Relaxed structures from a DFT study of interstitial H at the metastable form of the coincidence interface of Al-terminated θ-CuAl2(001) with Ta-terminated WC-type TaN(0001)

They can include metastable forms and reference structures, such as a clean host or a free molecule. Learned potentials proposed many of the starting structures, and made any amorphous part.

A slab (Al62Cu31HN45Ta60), relaxed in r2SCAN with the first 48 atoms held:
199
Lattice="6.0007 6.0007 0 -12.0015 6.0007 0 0 0 35.87" pbc="T T F"
N 1.967 2.003 13.746
N -9.244 5.205 13.701
N -1.64 5.608 13.749
N 5.959 5.995 13.748
N -4.458 6.418 13.737
N -7.236 7.208 13.728
N -5.248 9.198 13.729
N -0.849 2.811 13.8
N -3.647 3.6 13.75
N 3.955 4.006 13.758
N -6.449 4.395 13.77
N 1.171 4.793 13.791
N 3.167 6.791 13.792
N 0.359 7.603 13.777
N -2.434 8.411 13.771
Ta -2.058 4.021 15.233
Ta -4.83 4.807 15.187
Ta -7.667 5.622 15.172
Ta -0.032 5.969 15.22
Ta -10.415 6.375 15.155
Ta -2.847 6.792 15.186
Ta 1.994 7.993 15.224
Ta -8.406 8.381 15.191
Ta -3.663 9.628 15.174
Ta -6.42 10.367 15.196
Ta -1.217 1.165 15.271
Ta 0.796 3.179 15.269
Ta 2.786 5.175 15.32
Ta -5.641 7.603 15.251
Ta -0.816 8.777 15.311
Cu -6.507 4.689 17.241
Cu -2.725 8.471 17.238
Cu -9.609 7.434 17.337
Cu -5.468 11.582 17.341
Cu -2.266 2.542 17.418
Cu -0.575 4.23 17.422
Al -4.4 3.554 17.631
Al -8.997 4.958 17.6
Al -4.42 6.395 17.588
Al -1.588 6.365 17.612
Al 1.157 6.792 17.597
Al -7.696 9.639 17.56
Al -7.13 7.01 17.697
Al -5.054 9.099 17.7
Al 0.059 1.906 17.804
Al 1.781 4.058 17.799
Al 3.898 6.176 17.794
Al -0.806 8.773 18.719
Ta -1.244 1.205 6.514
Ta 0.756 3.206 6.514
Ta -2.042 4.003 6.514
Ta -4.841 4.802 6.507
Ta 2.757 5.206 6.515
Ta -7.642 5.603 6.5
Ta -0.041 6.003 6.515
Ta -10.445 6.406 6.503
Ta -2.84 6.802 6.507
Ta -5.642 7.604 6.5
Ta 1.959 8.003 6.515
Ta -8.445 8.406 6.504
Ta -0.84 8.802 6.508
Ta -3.642 9.604 6.5
Ta -6.445 10.406 6.504
N 1.955 2.007 7.98
N -0.843 2.804 7.99
N -3.642 3.603 7.987
N 3.955 4.007 7.981
N -6.442 4.402 7.979
N 1.157 4.805 7.99
N -9.245 5.205 7.973
N -1.641 5.603 7.987
N 5.955 6.007 7.98
N -4.442 6.403 7.978
N 3.157 6.805 7.991
N -7.245 7.206 7.974
N 0.358 7.604 7.989
N -2.441 8.404 7.979
N -5.245 9.206 7.974
Ta -1.239 1.2 9.416
Ta 0.762 3.2 9.416
Ta -2.037 3.998 9.415
Ta -4.837 4.797 9.406
Ta 2.762 5.2 9.418
Ta -7.637 5.598 9.396
Ta -0.036 5.998 9.416
Ta -10.44 6.4 9.399
Ta -2.836 6.798 9.406
Ta -5.638 7.599 9.397
Ta 1.964 7.998 9.416
Ta -8.439 8.401 9.402
Ta -0.836 8.798 9.41
Ta -3.637 9.599 9.396
Ta -6.439 10.401 9.402
N -9.241 5.202 10.847
N 1.957 2.007 10.859
N -0.841 2.802 10.879
N -3.64 3.599 10.87
N 3.957 4.005 10.863
N -6.441 4.398 10.861
N 1.161 4.802 10.88
N -1.638 5.602 10.87
N 5.955 6.005 10.86
N -4.441 6.402 10.858
N 3.16 6.801 10.881
N -7.241 7.203 10.851
N 0.36 7.602 10.876
N -2.437 8.402 10.862
N -5.242 9.202 10.851
Ta -1.239 1.201 12.338
Ta 0.761 3.2 12.337
Ta -2.038 3.999 12.325
Ta -4.84 4.798 12.311
Ta 2.762 5.2 12.34
Ta -7.637 5.597 12.295
Ta -0.035 6 12.329
Ta -10.441 6.402 12.294
Ta -2.837 6.801 12.311
Ta -5.639 7.6 12.303
Ta 1.962 7.997 12.33
Ta -8.439 8.402 12.305
Ta -0.837 8.799 12.333
Ta -3.636 9.598 12.295
Ta -6.441 10.401 12.306
Cu -8.828 8.353 19.319
Cu -6.39 10.784 19.319
Cu -3.445 1.903 19.354
Cu -5.902 5.181 19.432
Cu 0.044 5.396 19.36
Cu -3.201 7.861 19.439
Al -1.902 3.852 19.835
Al -10.273 6.232 19.887
Al -1.16 1.062 20.37
Al 0.878 3.116 20.394
Al -8.308 4.281 20.578
Al -7.08 7.117 20.615
Al -5.136 9.06 20.609
Al 3.743 4.219 20.732
Al -3.842 5.804 20.729
Al -5.17 3.08 20.763
Al 1.89 6.063 20.77
Al -1.106 7.132 20.768
Cu -9.198 8.025 21.648
Cu -3.078 2.166 21.716
Cu -0.202 5.053 21.741
Cu -6.08 11.153 21.671
Cu -6.149 5.12 21.789
Cu -3.149 8.12 21.793
Al 0.808 1.147 22.884
Al 1.84 4.115 22.918
Al 3.846 6.104 22.932
Al -5.183 7.144 22.941
Al -7.074 9.03 22.868
Al -1.08 3.049 22.964
Al -8.222 6.058 22.962
Al 0.786 7.167 23.034
Al -1.126 9.112 22.979
Al -4.102 10.188 22.963
Al -4.096 4.183 23.055
Al -2.197 6.06 23.058
Cu -3.141 2.109 24.129
Cu -9.204 8.102 24.091
Cu -6.139 11.141 24.126
Cu -6.163 5.143 24.202
Cu -0.148 5.117 24.205
Cu -3.169 8.136 24.169
Al 3.776 4.146 24.983
Al -7.173 7.191 25.248
Al -5.238 3.089 25.343
Al 0.745 3.05 25.334
Al -8.246 4.228 25.343
Al -2.229 4.18 25.301
Al -10.164 6.131 25.317
Al -5.225 9.086 25.29
Al -1.167 1.126 25.445
Al -4.125 6.109 25.376
Al 1.895 6.07 25.391
Al -1.126 7.181 25.376
Cu -3.181 8.166 26.538
Cu -3.237 2.152 26.575
Cu -0.194 5.148 26.694
Cu -6.191 5.206 26.652
Cu -9.208 8.308 26.708
Cu -6.201 11.072 26.674
Al 3.44 4.74 27.384
Al -8.334 6.123 27.529
Al -6.824 8.71 27.466
Al 0.79 1.131 27.646
Al -4.119 4.218 27.583
Al 0.531 7.427 27.602
Al -4.134 10.161 27.731
Al -1.414 3.266 27.755
Al -2.233 6.144 27.755
Al -1.292 9.328 27.777
Al -4.946 6.952 27.925
Cu -1.636 0.839 28.021
Al 1.187 3.741 28.195
Al 2.158 6.151 29.155
Al -3.101 8.202 29.315
H 1.359 4.61 29.724

A slab (Al62Cu31HN45Ta60), relaxed in r2SCAN with the first 48 atoms held:
199
Lattice="6.0007 6.0007 0 -12.0015 6.0007 0 0 0 35.87" pbc="T T F"
N 1.967 2.003 13.746
N -9.244 5.205 13.701
N -1.64 5.608 13.749
N 5.959 5.995 13.748
N -4.458 6.418 13.737
N -7.236 7.208 13.728
N -5.248 9.198 13.729
N -0.849 2.811 13.8
N -3.647 3.6 13.75
N 3.955 4.006 13.758
N -6.449 4.395 13.77
N 1.171 4.793 13.791
N 3.167 6.791 13.792
N 0.359 7.603 13.777
N -2.434 8.411 13.771
Ta -2.058 4.021 15.233
Ta -4.83 4.807 15.187
Ta -7.667 5.622 15.172
Ta -0.032 5.969 15.22
Ta -10.415 6.375 15.155
Ta -2.847 6.792 15.186
Ta 1.994 7.993 15.224
Ta -8.406 8.381 15.191
Ta -3.663 9.628 15.174
Ta -6.42 10.367 15.196
Ta -1.217 1.165 15.271
Ta 0.796 3.179 15.269
Ta 2.786 5.175 15.32
Ta -5.641 7.603 15.251
Ta -0.816 8.777 15.311
Cu -6.507 4.689 17.241
Cu -2.725 8.471 17.238
Cu -9.609 7.434 17.337
Cu -5.468 11.582 17.341
Cu -2.266 2.542 17.418
Cu -0.575 4.23 17.422
Al -4.4 3.554 17.631
Al -8.997 4.958 17.6
Al -4.42 6.395 17.588
Al -1.588 6.365 17.612
Al 1.157 6.792 17.597
Al -7.696 9.639 17.56
Al -7.13 7.01 17.697
Al -5.054 9.099 17.7
Al 0.059 1.906 17.804
Al 1.781 4.058 17.799
Al 3.898 6.176 17.794
Al -0.806 8.773 18.719
Ta -1.244 1.205 6.514
Ta 0.756 3.206 6.514
Ta -2.042 4.003 6.514
Ta -4.841 4.802 6.507
Ta 2.757 5.206 6.515
Ta -7.642 5.603 6.5
Ta -0.041 6.003 6.515
Ta -10.445 6.406 6.503
Ta -2.84 6.802 6.507
Ta -5.642 7.604 6.5
Ta 1.959 8.003 6.515
Ta -8.445 8.406 6.504
Ta -0.84 8.802 6.508
Ta -3.642 9.604 6.5
Ta -6.445 10.406 6.504
N 1.955 2.007 7.98
N -0.843 2.805 7.99
N -3.642 3.603 7.987
N 3.955 4.007 7.981
N -6.442 4.402 7.979
N 1.157 4.805 7.99
N -9.245 5.205 7.973
N -1.641 5.603 7.987
N 5.955 6.007 7.98
N -4.442 6.403 7.978
N 3.157 6.805 7.991
N -7.245 7.206 7.974
N 0.358 7.604 7.989
N -2.441 8.404 7.979
N -5.245 9.206 7.974
Ta -1.239 1.199 9.416
Ta 0.762 3.2 9.416
Ta -2.037 3.998 9.415
Ta -4.837 4.797 9.406
Ta 2.762 5.2 9.418
Ta -7.637 5.598 9.396
Ta -0.036 5.998 9.416
Ta -10.44 6.4 9.399
Ta -2.836 6.798 9.406
Ta -5.637 7.599 9.397
Ta 1.964 7.998 9.416
Ta -8.439 8.401 9.401
Ta -0.836 8.798 9.41
Ta -3.637 9.599 9.396
Ta -6.439 10.401 9.402
N -9.241 5.202 10.847
N 1.957 2.007 10.859
N -0.841 2.802 10.879
N -3.64 3.599 10.87
N 3.957 4.005 10.863
N -6.441 4.398 10.861
N 1.161 4.802 10.88
N -1.638 5.602 10.87
N 5.955 6.005 10.86
N -4.441 6.402 10.858
N 3.16 6.801 10.881
N -7.241 7.203 10.851
N 0.36 7.602 10.876
N -2.437 8.402 10.862
N -5.242 9.202 10.851
Ta -1.239 1.201 12.338
Ta 0.761 3.2 12.337
Ta -2.038 3.999 12.325
Ta -4.84 4.798 12.311
Ta 2.763 5.199 12.34
Ta -7.637 5.597 12.295
Ta -0.035 6 12.329
Ta -10.441 6.402 12.293
Ta -2.837 6.801 12.311
Ta -5.639 7.6 12.303
Ta 1.962 7.997 12.33
Ta -8.439 8.402 12.305
Ta -0.837 8.799 12.333
Ta -3.636 9.598 12.296
Ta -6.441 10.4 12.306
Cu -3.439 1.904 19.337
Cu 0.058 5.399 19.343
Cu -8.827 8.348 19.338
Cu -6.385 10.794 19.342
Cu -5.927 5.191 19.429
Cu -3.233 7.915 19.444
Al -1.901 3.864 19.828
Al -10.276 6.233 19.896
Al -1.146 1.052 20.39
Al 0.89 3.112 20.39
Al -8.325 4.285 20.592
Al -7.08 7.121 20.643
Al -5.157 3.089 20.733
Al -3.861 5.828 20.698
Al 1.938 6.04 20.735
Al -1.13 7.12 20.727
Al -5.166 9.06 20.66
Al 3.782 4.182 20.773
Cu -3.059 2.17 21.685
Cu -0.173 5.059 21.701
Cu -9.201 8.007 21.68
Cu -6.079 11.131 21.741
Cu -6.139 5.11 21.784
Cu -3.156 8.11 21.8
Al 0.809 1.117 22.947
Al -1.045 3.048 22.905
Al 1.895 4.106 22.916
Al 3.899 6.104 22.941
Al 0.784 7.207 22.919
Al -4.047 4.178 23.013
Al -8.208 6.008 22.978
Al -2.169 6.052 23.028
Al -5.181 7.129 22.96
Al -7.087 9.054 23
Al -1.124 9.089 22.955
Al -4.126 10.14 23.043
Cu -3.063 2.132 24.117
Cu -0.135 5.077 24.145
Cu -9.149 8.078 24.086
Cu -6.126 5.082 24.186
Cu -3.144 8.096 24.18
Cu -6.166 11.087 24.254
Al 1.945 6.054 24.97
Al 0.805 2.998 25.32
Al -5.115 3.062 25.277
Al -2.108 4.16 25.342
Al -10.102 5.984 25.301
Al -4.063 6.044 25.348
Al -7.095 7.093 25.286
Al -1.034 7.157 25.317
Al -8.165 4.124 25.367
Al 3.773 4.074 25.388
Al -5.21 9.019 25.424
Al -1.108 1.07 25.506
Cu -9.145 7.982 26.508
Cu -6.102 5.047 26.637
Cu -3.111 8.073 26.553
Cu -3.067 2.147 26.67
Cu 0.131 5.152 26.722
Cu -6.247 10.956 26.808
Al 2.654 5.802 27.331
Al -3.936 4.251 27.55
Al 0.622 7.535 27.479
Al -0.95 3.145 27.635
Al -8.184 5.989 27.58
Al -7.033 8.647 27.638
Al -2.016 6.122 27.742
Al -10.989 6.923 27.703
Al -5.036 6.955 27.781
Al -4.073 10.093 27.773
Al -1.305 9.245 27.889
Al 1.777 3.506 28.079
Cu -1.357 0.818 28.199
Al 4.142 4.586 29.077
Al -3.176 8.038 29.301
H 4.546 6.118 29.756

A slab (Al62Cu31HN45Ta60), relaxed in r2SCAN with the first 48 atoms held:
199
Lattice="6.0007 6.0007 0 -12.0015 6.0007 0 0 0 35.87" pbc="T T F"
N 1.967 2.003 13.746
N -9.244 5.205 13.701
N -1.64 5.608 13.749
N 5.959 5.995 13.748
N -4.458 6.418 13.737
N -7.236 7.208 13.728
N -5.248 9.198 13.729
N -0.849 2.811 13.8
N -3.647 3.6 13.75
N 3.955 4.006 13.758
N -6.449 4.395 13.77
N 1.171 4.793 13.791
N 3.167 6.791 13.792
N 0.359 7.603 13.777
N -2.434 8.411 13.771
Ta -2.058 4.021 15.233
Ta -4.83 4.807 15.187
Ta -7.667 5.622 15.172
Ta -0.032 5.969 15.22
Ta -10.415 6.375 15.155
Ta -2.847 6.792 15.186
Ta 1.994 7.993 15.224
Ta -8.406 8.381 15.191
Ta -3.663 9.628 15.174
Ta -6.42 10.367 15.196
Ta -1.217 1.165 15.271
Ta 0.796 3.179 15.269
Ta 2.786 5.175 15.32
Ta -5.641 7.603 15.251
Ta -0.816 8.777 15.311
Cu -6.507 4.689 17.241
Cu -2.725 8.471 17.238
Cu -9.609 7.434 17.337
Cu -5.468 11.582 17.341
Cu -2.266 2.542 17.418
Cu -0.575 4.23 17.422
Al -4.4 3.554 17.631
Al -8.997 4.958 17.6
Al -4.42 6.395 17.588
Al -1.588 6.365 17.612
Al 1.157 6.792 17.597
Al -7.696 9.639 17.56
Al -7.13 7.01 17.697
Al -5.054 9.099 17.7
Al 0.059 1.906 17.804
Al 1.781 4.058 17.799
Al 3.898 6.176 17.794
Al -0.806 8.773 18.719
Ta -1.244 1.205 6.514
Ta 0.756 3.206 6.514
Ta -2.042 4.003 6.514
Ta -4.841 4.802 6.507
Ta 2.757 5.206 6.514
Ta -7.642 5.603 6.5
Ta -0.041 6.003 6.515
Ta -10.445 6.406 6.503
Ta -2.84 6.802 6.507
Ta -5.642 7.604 6.5
Ta 1.959 8.003 6.515
Ta -8.445 8.406 6.504
Ta -0.84 8.802 6.508
Ta -3.642 9.604 6.5
Ta -6.445 10.406 6.504
N 1.955 2.007 7.98
N -0.843 2.805 7.99
N -3.642 3.603 7.987
N 3.955 4.007 7.981
N -6.442 4.402 7.979
N 1.157 4.805 7.99
N -9.245 5.205 7.973
N -1.641 5.603 7.987
N 5.955 6.007 7.98
N -4.442 6.403 7.978
N 3.157 6.805 7.99
N -7.245 7.206 7.973
N 0.359 7.604 7.988
N -2.441 8.404 7.979
N -5.245 9.206 7.974
Ta -1.239 1.199 9.416
Ta 0.762 3.2 9.416
Ta -2.037 3.998 9.415
Ta -4.837 4.797 9.405
Ta 2.762 5.2 9.417
Ta -7.637 5.598 9.396
Ta -0.036 5.998 9.416
Ta -10.44 6.4 9.399
Ta -2.836 6.798 9.405
Ta -5.637 7.599 9.397
Ta 1.964 7.998 9.416
Ta -8.439 8.401 9.401
Ta -0.836 8.798 9.409
Ta -3.637 9.599 9.396
Ta -6.439 10.401 9.402
N -9.241 5.202 10.846
N 1.957 2.007 10.859
N -0.841 2.802 10.879
N -3.64 3.599 10.87
N 3.957 4.005 10.863
N -6.441 4.398 10.861
N 1.161 4.802 10.88
N -1.638 5.602 10.87
N 5.956 6.005 10.86
N -4.441 6.402 10.858
N 3.16 6.801 10.881
N -7.241 7.203 10.851
N 0.36 7.602 10.875
N -2.436 8.402 10.861
N -5.242 9.202 10.851
Ta -1.239 1.201 12.337
Ta 0.761 3.2 12.336
Ta -2.037 3.999 12.325
Ta -4.84 4.798 12.311
Ta 2.763 5.2 12.34
Ta -7.637 5.597 12.295
Ta -0.035 6 12.329
Ta -10.441 6.402 12.293
Ta -2.837 6.801 12.31
Ta -5.639 7.6 12.303
Ta 1.962 7.997 12.33
Ta -8.439 8.402 12.305
Ta -0.837 8.799 12.333
Ta -3.636 9.598 12.295
Ta -6.441 10.401 12.306
Cu -3.441 1.901 19.332
Cu -8.813 8.328 19.33
Cu -6.382 10.774 19.31
Cu -5.944 5.184 19.448
Cu 0.028 5.4 19.355
Cu -3.205 7.896 19.451
Al -1.938 3.879 19.859
Al -10.261 6.22 19.89
Al -1.137 1.064 20.353
Al 0.887 3.108 20.375
Al -8.295 4.267 20.613
Al -5.143 9.044 20.625
Al -5.155 3.089 20.738
Al 3.771 4.196 20.724
Al -3.881 5.843 20.714
Al 1.923 6.032 20.716
Al -7.058 7.11 20.659
Al -1.117 7.141 20.762
Cu -6.052 11.154 21.647
Cu -3.069 2.142 21.676
Cu -0.17 5.062 21.717
Cu -9.18 8.03 21.664
Cu -6.133 5.093 21.836
Cu -3.15 8.098 21.829
Al 0.821 1.163 22.875
Al -1.069 3.051 22.877
Al 1.889 4.121 22.918
Al 3.869 6.08 22.899
Al -7.062 9.029 22.893
Al -4.053 10.192 22.935
Al -4.057 4.173 23.001
Al -8.177 6.037 22.997
Al -2.192 6.044 23.029
Al -5.178 7.092 22.997
Al 0.808 7.147 22.954
Al -1.135 9.087 23.013
Cu -3.093 2.088 24.085
Cu -0.134 5.098 24.147
Cu -9.143 8.104 24.081
Cu -6.116 11.129 24.062
Cu -3.157 8.09 24.247
Cu -6.148 5.075 24.318
Al -5.164 2.947 25.127
Al -5.24 9.086 25.13
Al 0.829 3.034 25.247
Al 3.836 4.13 25.176
Al -2.158 4.165 25.231
Al 1.903 6.048 25.242
Al -10.048 6.07 25.248
Al -1.052 1.128 25.255
Al -7.135 7.142 25.268
Al -1.143 7.103 25.335
Al -4.125 6.03 25.42
Al -2.24 10.099 25.466
Cu -6.134 11.006 26.542
Cu -3.188 2.048 26.578
Cu -9.053 8.163 26.637
Cu -0.092 5.2 26.72
Cu -3.499 8.097 26.653
Cu -6.129 4.585 26.852
Al -1.056 2.95 27.409
Al -3.751 4.202 27.409
Al 0.337 7.93 27.493
Al -6.27 8.557 27.514
Al 0.923 0.986 27.602
Al -8.082 6.05 27.601
Cu 4.44 6.6 27.709
Al -4.138 10.352 27.755
Al 1.385 3.597 27.909
Al 3.906 4.257 27.945
Al -2.105 6.481 27.859
Al 2.061 6.13 28.014
Al -5.16 6.369 28.167
Al -1.773 9.281 28.214
H -2.688 4.976 28.558
Al -3.848 8.207 29.356

A slab (Al62Cu31HN45Ta60), relaxed in r2SCAN with the first 48 atoms held:
199
Lattice="6.0007 6.0007 0 -12.0015 6.0007 0 0 0 35.87" pbc="T T F"
N 1.967 2.003 13.746
N -9.244 5.205 13.701
N -1.64 5.608 13.749
N 5.959 5.995 13.748
N -4.458 6.418 13.737
N -7.236 7.208 13.728
N -5.248 9.198 13.729
N -0.849 2.811 13.8
N -3.647 3.6 13.75
N 3.955 4.006 13.758
N -6.449 4.395 13.77
N 1.171 4.793 13.791
N 3.167 6.791 13.792
N 0.359 7.603 13.777
N -2.434 8.411 13.771
Ta -2.058 4.021 15.233
Ta -4.83 4.807 15.187
Ta -7.667 5.622 15.172
Ta -0.032 5.969 15.22
Ta -10.415 6.375 15.155
Ta -2.847 6.792 15.186
Ta 1.994 7.993 15.224
Ta -8.406 8.381 15.191
Ta -3.663 9.628 15.174
Ta -6.42 10.367 15.196
Ta -1.217 1.165 15.271
Ta 0.796 3.179 15.269
Ta 2.786 5.175 15.32
Ta -5.641 7.603 15.251
Ta -0.816 8.777 15.311
Cu -6.507 4.689 17.241
Cu -2.725 8.471 17.238
Cu -9.609 7.434 17.337
Cu -5.468 11.582 17.341
Cu -2.266 2.542 17.418
Cu -0.575 4.23 17.422
Al -4.4 3.554 17.631
Al -8.997 4.958 17.6
Al -4.42 6.395 17.588
Al -1.588 6.365 17.612
Al 1.157 6.792 17.597
Al -7.696 9.639 17.56
Al -7.13 7.01 17.697
Al -5.054 9.099 17.7
Al 0.059 1.906 17.804
Al 1.781 4.058 17.799
Al 3.898 6.176 17.794
Al -0.806 8.773 18.719
Ta -1.244 1.205 6.514
Ta 0.756 3.206 6.513
Ta -2.042 4.003 6.514
Ta -4.841 4.802 6.507
Ta 2.757 5.206 6.514
Ta -7.642 5.603 6.5
Ta -0.041 6.003 6.515
Ta -10.445 6.406 6.503
Ta -2.84 6.802 6.507
Ta -5.642 7.604 6.5
Ta 1.959 8.003 6.515
Ta -8.445 8.406 6.504
Ta -0.84 8.802 6.508
Ta -3.642 9.604 6.5
Ta -6.445 10.406 6.504
N 1.955 2.007 7.98
N -0.843 2.805 7.989
N -3.642 3.603 7.987
N 3.955 4.007 7.981
N -6.442 4.402 7.979
N 1.157 4.805 7.99
N -9.245 5.205 7.973
N -1.641 5.603 7.987
N 5.955 6.007 7.98
N -4.442 6.403 7.978
N 3.157 6.805 7.99
N -7.245 7.206 7.973
N 0.358 7.604 7.988
N -2.441 8.404 7.979
N -5.245 9.206 7.973
Ta -1.239 1.2 9.416
Ta 0.762 3.2 9.415
Ta -2.037 3.998 9.414
Ta -4.837 4.797 9.405
Ta 2.762 5.2 9.417
Ta -7.637 5.598 9.396
Ta -0.036 5.998 9.416
Ta -10.44 6.4 9.399
Ta -2.836 6.798 9.405
Ta -5.638 7.599 9.397
Ta 1.964 7.998 9.416
Ta -8.439 8.401 9.401
Ta -0.836 8.798 9.409
Ta -3.637 9.599 9.396
Ta -6.439 10.401 9.402
N -9.241 5.202 10.846
N 1.957 2.007 10.859
N -0.841 2.802 10.879
N -3.64 3.599 10.87
N 3.957 4.005 10.863
N -6.441 4.398 10.861
N 1.161 4.802 10.88
N -1.638 5.602 10.87
N 5.955 6.005 10.86
N -4.441 6.402 10.858
N 3.16 6.801 10.881
N -7.241 7.203 10.851
N 0.36 7.602 10.875
N -2.436 8.402 10.861
N -5.242 9.202 10.851
Ta -1.239 1.201 12.337
Ta 0.761 3.2 12.336
Ta -2.037 3.999 12.325
Ta -4.84 4.798 12.311
Ta 2.763 5.199 12.34
Ta -7.637 5.597 12.295
Ta -0.035 6 12.329
Ta -10.441 6.402 12.293
Ta -2.837 6.801 12.31
Ta -5.639 7.6 12.303
Ta 1.962 7.997 12.33
Ta -8.439 8.402 12.305
Ta -0.837 8.799 12.333
Ta -3.636 9.598 12.295
Ta -6.441 10.401 12.306
Cu -3.44 1.905 19.336
Cu 0.033 5.395 19.349
Cu -8.81 8.328 19.332
Cu -6.383 10.766 19.311
Cu -5.93 5.18 19.448
Cu -3.198 7.888 19.445
Al -1.928 3.878 19.85
Al -10.255 6.216 19.895
Al -1.141 1.065 20.347
Al 0.894 3.11 20.372
Al -8.292 4.269 20.614
Al -5.13 9.044 20.623
Al -5.159 3.082 20.748
Al 3.755 4.208 20.721
Al -3.871 5.839 20.722
Al 1.906 6.047 20.724
Al -7.054 7.109 20.652
Al -1.112 7.131 20.754
Cu -6.057 11.153 21.641
Cu -3.065 2.152 21.68
Cu -0.183 5.053 21.71
Cu -9.168 8.031 21.67
Cu -6.124 5.098 21.83
Cu -3.139 8.102 21.819
Al 0.832 1.152 22.87
Al -1.063 3.041 22.897
Al 1.886 4.116 22.913
Al 3.866 6.087 22.899
Al -7.052 9.03 22.886
Al -4.051 10.185 22.935
Al -4.068 4.166 23.027
Al -8.161 6.043 23.004
Al -2.196 6.045 23.032
Al -5.156 7.104 22.988
Al 0.803 7.168 22.965
Al -1.121 9.102 23.011
Cu -6.122 11.112 24.047
Cu -3.105 2.094 24.095
Cu -0.134 5.104 24.139
Cu -9.122 8.103 24.085
Cu -3.141 8.105 24.235
Cu -6.136 5.104 24.293
Al -2.151 4.142 25.248
Al 3.837 4.141 25.185
Al 1.918 6.044 25.203
Al -10.086 6.063 25.207
Al -5.209 9.074 25.174
Al -1.062 1.136 25.265
Al -5.149 3.032 25.255
Al 0.803 3.047 25.26
Al -7.108 7.15 25.329
Al -1.08 7.158 25.289
Al -8.209 4.128 25.435
Al -4.086 6.035 25.42
Cu -6.124 11.001 26.497
Cu -3.18 1.985 26.599
Cu -9.125 8.183 26.562
Cu -0.017 5.14 26.706
Cu -3.329 8.085 26.651
Cu -6.11 5.026 26.804
Al -1.116 2.986 27.519
Al -3.797 4.094 27.476
Al -8.318 6.093 27.513
Al 0.375 7.699 27.515
Al 0.917 0.964 27.58
Al -2.058 6.146 27.649
Al -6.053 8.437 27.628
Cu 4.488 6.549 27.723
Al -4.133 10.32 27.712
Al 4.018 4.104 27.932
Al 1.404 3.526 27.956
Al 2.178 5.99 27.987
Al -1.607 9.219 28.085
H -6.967 4.949 28.276
Al -4.6 6.366 28.278
Al -3.717 8.419 29.45
